Relaxed surfaces of Ag2Al2SeS3 (C2)

Miller indices refer to the conventional cell with roughly a = 12.0 Å, b = 5.8 Å, c = 5.8 Å, beta = 118.1°. A slab's termination, or an adsorbate's site, needn't be the most stable one. Unless it was free, the lattice is the bulk crystal's, which may come from another functional.

A (001) slab (6 Ag, 6 Al, 9 S and 3 Se atoms), relaxed in r2SCAN with the first 10 atoms held:
24
Lattice="5.7481 0 0 2.874 5.962 0 0 0 28.9522" pbc="T T F"
Ag 5.755 4.755 11.473
S 4.419 0.653 12.339
Al 2.983 2.347 12.772
S 4.146 4.189 13.38
Al 0.109 0.07 13.988
S 1.545 1.763 14.421
Ag 5.755 3.623 15.287
Se 7.454 5.586 15.95
Ag 2.881 1.586 16.613
S 4.419 3.446 17.479
S 7.239 3.872 7.259
S 4.16 1.515 8.052
Al 6.181 5.461 8.267
Al 2.948 3.258 8.808
S 4.309 5.044 9.367
Ag 5.583 1.001 10.068
Se 1.712 2.788 10.815
Al 2.989 5.136 17.898
S 1.25 1.039 18.509
Al 5.777 2.837 19.226
S 7.169 4.656 19.478
Ag 3.214 0.964 20.05
Ag 3.077 3.706 20.885
Se 5.013 2.292 21.39

A (101) slab (12 Ag, 12 Al, 18 S and 6 Se atoms), relaxed in r2SCAN:
48
Lattice="5.7481 0 0 0 15.5885 0 0 0 24.5942" pbc="T T F"
S 1.471 0.251 6.911
Se 1.928 4.473 7.087
S 1.145 12.179 7.178
S 1.508 8.565 7.65
Ag 0.496 2.416 7.769
Al 0.488 14.212 7.85
Ag 0.325 6.191 8.006
Al 0.399 10.359 8.181
Ag 2.629 0.852 9.071
Al 2.881 4.549 9.196
Ag 2.671 12.358 9.211
S 4.232 10.308 9.257
S 4.341 2.777 9.447
S 4.095 6.503 9.437
Al 2.931 8.404 9.382
Se 4.473 14.346 9.39
S 1.533 4.499 11.073
Al 0.042 2.811 11.177
S 1.227 0.86 11.3
Ag 5.723 10.675 11.313
Ag 5.737 6.51 11.419
Se 1.658 8.642 11.387
Al 0.014 14.556 11.397
S 1.446 12.791 11.45
S 4.32 14.494 13.144
Se 4.532 3.054 13.207
Ag 2.863 5.186 13.175
Al 2.888 12.728 13.197
Ag 2.849 1.021 13.281
S 4.101 10.836 13.294
Al 2.916 8.885 13.417
S 4.407 7.197 13.521
S 1.467 8.919 15.147
Al 0.057 3.292 15.212
S 1.221 5.193 15.157
Se 1.599 12.938 15.204
S 1.358 1.388 15.337
Al 0.007 7.147 15.398
Ag 5.545 14.926 15.384
Ag 5.503 10.844 15.523
Al 3.273 1.337 16.414
Ag 3.199 5.505 16.588
Al 3.362 13.072 16.745
Ag 3.37 9.28 16.825
S 4.382 3.131 16.944
S 4.019 15.106 17.417
Se 4.802 7.223 17.507
S 4.345 11.444 17.683

A (20-1) slab (6 Ag, 6 Al, 9 S and 3 Se atoms), relaxed in r2SCAN with the first 8 atoms held:
24
Lattice="5.7481 0 0 2.874 6.0379 0 0 0 28.6245" pbc="T T F"
S 7.293 3.614 12.275
Al 2.983 1.904 12.643
Se 1.706 0 13.293
Al 5.858 4.134 13.943
S 4.419 2.424 14.312
Ag 5.755 0.466 15.312
S 7.02 4.584 15.831
Ag 2.881 2.664 16.35
S 4.471 0.388 7.29
Se 1.672 2.716 7.948
Al 2.644 4.808 8.263
Al 2.997 0.953 8.842
S 4.533 5.167 9.351
Ag 5.989 3.135 10.117
S 4.13 1.454 10.757
Ag 2.888 5.586 11.243
S 1.532 0.722 17.352
Al 5.844 5.054 17.702
Se 4.598 3.129 18.377
Al 5.925 1.254 19.121
S 7.386 5.488 19.323
Ag 2.566 3.206 20.016
Ag 2.825 0.418 20.673
S 0.927 1.721 21.152

A (110) slab (6 Ag, 6 Al, 9 S and 3 Se atoms), relaxed in r2SCAN with the first 10 atoms held:
24
Lattice="5.8492 0 0 -2.8468 5.9751 0 0 0 28.7059" pbc="T T F"
Ag 1.483 4.441 11.427
Se 3.002 2.39 12.239
Al 1.492 0.61 12.721
S -0.166 4.772 13.363
Al -1.336 2.94 13.999
S 0.078 1.216 14.379
Ag 1.675 5.183 15.112
S 3.324 3.373 15.873
Ag 1.483 1.676 16.466
Se 0.156 5.6 17.279
Se 2.967 5.179 7.212
S 2.718 1.492 8.179
Al 1.863 3.512 8.323
Al -1.361 5.732 8.917
S -0.014 3.918 9.414
Ag 4.429 1.83 10.017
S 0.331 0.157 10.839
Al -1.366 3.834 17.759
S -0.185 2.013 18.411
Al 4.435 0.218 19.134
S 2.964 4.358 19.376
Ag 1.862 2.082 19.846
Ag -1.135 5.316 20.663
S 3.568 0.721 21.102
